Relaxed structures: Fm-3m Cu(100) on P-4m2 InGaP2(001) [zincblende (100)]

5 cells of Cu(100) on 2 of InGaP2(001), with [031] along [110]; the film is strained by −0.1% and −0.1% in the plane and +0.3% along its normal. The learned potential PET-MAD placed the film on the substrate, for up to three pairs of terminations. DFT then relaxed up to 6 Å on each side of the interface, with the rest of the substrate held and the rest of the film rigid, and the same atoms of each slab alone.

The slab of P-4m2 InGaP2(001) [zincblende (100)] alone (8 Ga, 8 In and 16 P atoms), relaxed in r2SCAN+rVV10:
32
Lattice="3.9847 3.9847 0 -3.9847 3.9847 0 0 0 33.6" pbc="T T F"
Ga -1.991 5.976 6.511
P -1.991 3.791 6.597
P 1.992 4.178 6.597
In -0.001 3.982 8.237
In -0.001 7.968 8.235
P -0.002 1.989 9.796
P 0.003 5.975 9.796
Ga -1.992 1.992 11.093
Ga 1.992 1.992 11.093
P -1.992 3.985 12.399
P 1.992 3.985 12.399
In 0 0 13.948
In 0 3.985 13.948
P 0 1.992 15.496
P 0 5.977 15.496
Ga -1.992 1.992 16.802
Ga 1.992 1.992 16.802
P -1.992 3.985 18.109
P 1.992 3.985 18.109
In 0 0 19.657
In 0 3.985 19.657
P 0 1.992 21.205
P 0 5.977 21.205
Ga -1.992 1.992 22.512
Ga 1.992 1.992 22.512
P -1.991 3.986 23.807
P 1.993 3.98 23.806
In -3.984 3.984 25.366
In 0.003 3.98 25.367
P 0.195 1.99 27.007
P -0.192 5.976 27.002
Ga -1.991 1.99 27.089

The strained slab of Fm-3m Cu(100) alone (35 Cu atoms), relaxed in r2SCAN+rVV10:
35
Lattice="3.9847 3.9847 0 -3.9847 3.9847 0 0 0 24" pbc="T T F"
Cu 1.214 1.768 6.708
Cu -1.178 2.566 6.708
Cu 2.011 4.159 6.708
Cu -0.38 4.956 6.708
Cu 0.416 7.347 6.708
Cu -0.38 0.972 8.439
Cu 0.417 3.363 8.439
Cu -1.974 4.16 8.439
Cu 1.214 5.753 8.439
Cu -1.177 6.55 8.44
Cu 1.214 1.769 10.222
Cu -1.177 2.566 10.222
Cu 2.011 4.16 10.222
Cu -0.38 4.957 10.222
Cu 0.417 7.347 10.222
Cu -0.379 0.972 12.002
Cu 0.418 3.363 12.002
Cu -1.973 4.16 12.002
Cu 1.214 5.754 12.002
Cu -1.176 6.551 12.002
Cu 1.215 1.77 13.76
Cu -1.176 2.567 13.76
Cu 2.012 4.16 13.76
Cu -0.379 4.957 13.76
Cu 0.418 7.348 13.76
Cu -0.381 0.97 15.541
Cu 0.416 3.361 15.541
Cu -1.975 4.158 15.541
Cu 1.213 5.752 15.541
Cu -1.178 6.549 15.541
Cu 1.214 1.766 17.263
Cu -1.177 2.563 17.263
Cu 2.011 4.157 17.263
Cu -0.38 4.954 17.263
Cu 0.417 7.345 17.263

The interface (35 Cu, 8 Ga, 8 In and 16 P atoms), relaxed in r2SCAN+rVV10:
67
Lattice="3.9847 3.9847 0 -3.9847 3.9847 0 0 0 46.08" pbc="T T F"
In -0.005 0.008 6.526
P -0.003 2.363 6.862
P -0.003 5.621 6.863
Ga 1.988 1.993 8.254
Ga 1.987 5.978 8.253
P -2.006 3.985 9.586
P 2.007 3.985 9.586
In 0 0 11.133
In 0 3.985 11.133
P 0 1.992 12.681
P 0 5.977 12.681
Ga -1.992 1.992 13.987
Ga 1.992 1.992 13.987
P -1.992 3.985 15.294
P 1.992 3.985 15.294
In 0 0 16.842
In 0 3.985 16.842
P 0 1.992 18.39
P 0 5.977 18.39
Ga -1.992 1.992 19.697
Ga 1.992 1.992 19.697
P -1.992 3.985 21.003
P 1.992 3.985 21.003
In 0 0 22.551
In 0 3.985 22.551
P 0.017 2.022 24.097
P -0.019 5.947 24.098
Ga 1.99 5.975 25.369
Ga 1.991 1.99 25.454
P -2.396 3.941 26.747
P 2.392 4.024 26.746
In -0.002 3.974 27.317
Cu -0.003 7.96 28.54
Cu -1.702 3.2 29.06
Cu 1.697 4.75 29.059
Cu 0.778 2.299 29.18
Cu -0.786 5.651 29.179
Cu -0.81 1.562 30.82
Cu -0.004 3.975 30.826
Cu 0.802 6.387 30.819
Cu 2.413 3.197 30.863
Cu -2.42 4.752 30.863
Cu 0.792 2.384 32.626
Cu -1.588 3.168 32.621
Cu 1.581 4.781 32.621
Cu -0.8 5.565 32.625
Cu -0.004 7.959 32.638
Cu -0.8 1.584 34.415
Cu 2.387 3.177 34.415
Cu -0.003 3.974 34.415
Cu -2.394 4.771 34.415
Cu 0.793 6.365 34.415
Cu 0.794 2.381 36.172
Cu -1.597 3.178 36.172
Cu 1.591 4.772 36.172
Cu -0.8 5.569 36.172
Cu -0.003 7.959 36.172
Cu -0.802 1.581 37.953
Cu 2.386 3.175 37.953
Cu -0.005 3.972 37.953
Cu -2.396 4.769 37.953
Cu 0.792 6.363 37.953
Cu 0.793 2.377 39.675
Cu -1.598 3.174 39.675
Cu 1.59 4.768 39.675
Cu -0.801 5.565 39.675
Cu -0.004 7.956 39.675

The slab of P-4m2 InGaP2(001) [zincblende (100)] alone (8 Ga, 8 In and 16 P atoms), relaxed in r2SCAN+rVV10:
32
Lattice="3.9847 3.9847 0 -3.9847 3.9847 0 0 0 34.56" pbc="T T F"
In -0.005 0.008 6.96
P -0.003 2.363 7.296
P -0.003 5.621 7.297
Ga 1.988 1.993 8.688
Ga 1.987 5.978 8.687
P -2.006 3.985 10.02
P 2.007 3.985 10.02
In 0 0 11.567
In 0 3.985 11.567
P 0 1.992 13.115
P 0 5.977 13.115
Ga -1.992 1.992 14.422
Ga 1.992 1.992 14.422
P -1.992 3.985 15.728
P 1.992 3.985 15.728
In 0 0 17.276
In 0 3.985 17.276
P 0 1.992 18.824
P 0 5.977 18.824
Ga -1.992 1.992 20.131
Ga 1.992 1.992 20.131
P -1.992 3.985 21.437
P 1.992 3.985 21.437
In 0 0 22.985
In 0 3.985 22.985
P -0.002 2.005 24.532
P -0.003 5.963 24.531
Ga 1.99 1.994 25.867
Ga 1.989 5.979 25.866
P -2.356 3.985 27.25
P 2.354 3.988 27.256
In 0 3.982 27.6
